Relaxed structures from a DFT study of a single Cu adatom at an A step (with a square microfacet), with Ta in every second site of its edge, of Cu(111)

They can include metastable forms and reference structures, such as a clean host or a free molecule. Learned potentials proposed many of the starting structures, and made any amorphous part.

A clean slab (Cu78Ta2), relaxed in r2SCAN+rVV10 with the first 40 atoms held:
80
Lattice="10.0709 0 0 0 10.3808 0 0 0 23.7" pbc="T T F"
Cu 0 1.221 2
Cu 2.518 1.221 2
Cu 5.035 1.221 2
Cu 7.553 1.221 2
Cu 1.259 9.465 2.432
Cu 3.777 9.465 2.432
Cu 6.294 9.465 2.432
Cu 8.812 9.465 2.432
Cu 0 7.328 2.864
Cu 2.518 7.328 2.864
Cu 5.035 7.328 2.864
Cu 7.553 7.328 2.864
Cu 1.259 5.19 3.295
Cu 3.777 5.19 3.295
Cu 6.294 5.19 3.295
Cu 8.812 5.19 3.295
Cu 0 3.053 3.727
Cu 2.518 3.053 3.727
Cu 5.035 3.053 3.727
Cu 7.553 3.053 3.727
Cu 1.259 0.916 4.159
Cu 3.777 0.916 4.159
Cu 6.294 0.916 4.159
Cu 8.812 0.916 4.159
Cu 0 9.16 4.591
Cu 2.518 9.16 4.591
Cu 5.035 9.16 4.591
Cu 7.553 9.16 4.591
Cu 1.259 7.022 5.022
Cu 3.777 7.022 5.022
Cu 6.294 7.022 5.022
Cu 8.812 7.022 5.022
Cu 0 4.885 5.454
Cu 2.518 4.885 5.454
Cu 5.035 4.885 5.454
Cu 7.553 4.885 5.454
Cu 1.259 2.748 5.886
Cu 3.777 2.748 5.886
Cu 6.294 2.748 5.886
Cu 8.812 2.748 5.886
Cu 0.007 0.596 6.313
Cu 2.511 0.596 6.313
Cu 5.042 0.596 6.313
Cu 7.547 0.596 6.313
Cu 3.777 8.824 6.735
Cu 8.812 8.824 6.735
Cu 1.259 8.868 6.775
Cu 6.294 8.868 6.775
Cu 0.003 6.702 7.175
Cu 2.515 6.702 7.175
Cu 5.038 6.702 7.175
Cu 7.55 6.702 7.175
Cu 1.259 4.56 7.609
Cu 3.777 4.564 7.606
Cu 6.294 4.56 7.609
Cu 8.812 4.564 7.606
Cu 2.519 2.406 8.009
Cu 5.034 2.406 8.009
Cu 7.554 2.406 8.009
Cu 10.07 2.406 8.009
Cu 3.777 0.223 8.457
Cu 8.812 0.223 8.457
Cu 1.259 0.292 8.638
Cu 6.294 0.292 8.638
Cu 2.523 8.53 8.905
Cu 5.03 8.53 8.905
Cu 7.558 8.53 8.905
Cu 10.066 8.53 8.905
Cu 1.259 6.428 9.307
Cu 3.777 6.417 9.315
Cu 6.294 6.428 9.307
Cu 8.812 6.417 9.315
Cu 2.535 4.317 9.771
Cu 5.018 4.317 9.771
Cu 7.571 4.317 9.771
Cu 10.053 4.317 9.771
Cu 1.259 2.299 10.137
Cu 6.294 2.299 10.137
Ta 3.777 2.031 10.203
Ta 8.812 2.031 10.203

A clean slab (Cu78Ta2), relaxed in PBEsol with the first 40 atoms held:
80
Lattice="10.08 0 0 0 10.3902 0 0 0 23.7213" pbc="T T F"
Cu 0 1.222 2.002
Cu 2.52 1.222 2.002
Cu 5.04 1.222 2.002
Cu 7.56 1.222 2.002
Cu 1.26 9.473 2.434
Cu 3.78 9.473 2.434
Cu 6.3 9.473 2.434
Cu 8.82 9.473 2.434
Cu 0 7.334 2.866
Cu 2.52 7.334 2.866
Cu 5.04 7.334 2.866
Cu 7.56 7.334 2.866
Cu 1.26 5.195 3.298
Cu 3.78 5.195 3.298
Cu 6.3 5.195 3.298
Cu 8.82 5.195 3.298
Cu 0 3.056 3.731
Cu 2.52 3.056 3.731
Cu 5.04 3.056 3.731
Cu 7.56 3.056 3.731
Cu 1.26 0.917 4.163
Cu 3.78 0.917 4.163
Cu 6.3 0.917 4.163
Cu 8.82 0.917 4.163
Cu 0 9.168 4.595
Cu 2.52 9.168 4.595
Cu 5.04 9.168 4.595
Cu 7.56 9.168 4.595
Cu 1.26 7.029 5.027
Cu 3.78 7.029 5.027
Cu 6.3 7.029 5.027
Cu 8.82 7.029 5.027
Cu 0 4.889 5.459
Cu 2.52 4.889 5.459
Cu 5.04 4.889 5.459
Cu 7.56 4.889 5.459
Cu 1.26 2.75 5.891
Cu 3.78 2.75 5.891
Cu 6.3 2.75 5.891
Cu 8.82 2.75 5.891
Cu 0.007 0.596 6.318
Cu 2.513 0.596 6.318
Cu 5.047 0.596 6.318
Cu 7.553 0.596 6.318
Cu 3.78 8.835 6.741
Cu 8.82 8.835 6.741
Cu 1.26 8.877 6.778
Cu 6.3 8.877 6.778
Cu 0.003 6.71 7.178
Cu 2.517 6.71 7.178
Cu 5.043 6.71 7.178
Cu 7.557 6.71 7.178
Cu 1.26 4.566 7.613
Cu 3.78 4.57 7.611
Cu 6.3 4.566 7.613
Cu 8.82 4.57 7.611
Cu 0 2.409 8.014
Cu 2.52 2.409 8.014
Cu 5.04 2.409 8.014
Cu 7.56 2.409 8.014
Cu 3.78 0.229 8.468
Cu 8.82 0.229 8.468
Cu 1.26 0.294 8.647
Cu 6.3 0.294 8.647
Cu 2.525 8.539 8.907
Cu 5.035 8.539 8.907
Cu 7.565 8.539 8.907
Cu 10.075 8.539 8.907
Cu 1.26 6.437 9.31
Cu 3.78 6.424 9.318
Cu 6.3 6.437 9.31
Cu 8.82 6.424 9.318
Cu 2.536 4.326 9.777
Cu 5.024 4.326 9.777
Cu 7.576 4.326 9.777
Cu 10.064 4.326 9.777
Cu 1.26 2.306 10.145
Cu 6.3 2.306 10.145
Ta 3.78 2.056 10.197
Ta 8.82 2.056 10.197

A clean slab (Cu78Ta2), relaxed in RPBE with the first 40 atoms held:
80
Lattice="10.3891 0 0 0 10.7089 0 0 0 24.4489" pbc="T T F"
Cu 0 1.26 2.063
Cu 2.597 1.26 2.063
Cu 5.194 1.26 2.063
Cu 7.792 1.26 2.063
Cu 1.299 9.764 2.509
Cu 3.896 9.764 2.509
Cu 6.493 9.764 2.509
Cu 9.091 9.764 2.509
Cu 0 7.559 2.954
Cu 2.597 7.559 2.954
Cu 5.194 7.559 2.954
Cu 7.792 7.559 2.954
Cu 1.299 5.354 3.4
Cu 3.896 5.354 3.4
Cu 6.493 5.354 3.4
Cu 9.091 5.354 3.4
Cu 0 3.15 3.845
Cu 2.597 3.15 3.845
Cu 5.194 3.15 3.845
Cu 7.792 3.15 3.845
Cu 1.299 0.945 4.29
Cu 3.896 0.945 4.29
Cu 6.493 0.945 4.29
Cu 9.091 0.945 4.29
Cu 0 9.449 4.736
Cu 2.597 9.449 4.736
Cu 5.194 9.449 4.736
Cu 7.792 9.449 4.736
Cu 1.299 7.244 5.181
Cu 3.896 7.244 5.181
Cu 6.493 7.244 5.181
Cu 9.091 7.244 5.181
Cu 0 5.04 5.627
Cu 2.597 5.04 5.627
Cu 5.194 5.04 5.627
Cu 7.792 5.04 5.627
Cu 1.299 2.835 6.072
Cu 3.896 2.835 6.072
Cu 6.493 2.835 6.072
Cu 9.091 2.835 6.072
Cu 0.007 0.613 6.507
Cu 2.59 0.613 6.507
Cu 5.202 0.613 6.507
Cu 7.785 0.613 6.507
Cu 3.896 9.106 6.944
Cu 9.091 9.106 6.944
Cu 1.299 9.149 6.984
Cu 6.493 9.149 6.984
Cu 0.002 6.912 7.394
Cu 2.596 6.912 7.394
Cu 5.196 6.912 7.394
Cu 7.79 6.912 7.394
Cu 1.299 4.705 7.847
Cu 3.896 4.705 7.846
Cu 6.493 4.705 7.847
Cu 9.091 4.705 7.846
Cu 0.001 2.478 8.258
Cu 2.596 2.478 8.258
Cu 5.196 2.478 8.258
Cu 7.79 2.478 8.258
Cu 3.896 0.235 8.731
Cu 9.091 0.235 8.731
Cu 1.299 0.304 8.921
Cu 6.493 0.304 8.921
Cu 2.602 8.797 9.174
Cu 5.189 8.797 9.174
Cu 7.797 8.797 9.174
Cu 10.384 8.797 9.174
Cu 1.299 6.629 9.592
Cu 3.896 6.617 9.602
Cu 6.493 6.629 9.592
Cu 9.091 6.617 9.602
Cu 2.619 4.451 10.086
Cu 5.173 4.451 10.086
Cu 7.813 4.451 10.086
Cu 10.368 4.451 10.086
Ta 3.896 2.135 10.466
Ta 9.091 2.135 10.466
Cu 1.299 2.378 10.469
Cu 6.493 2.378 10.469
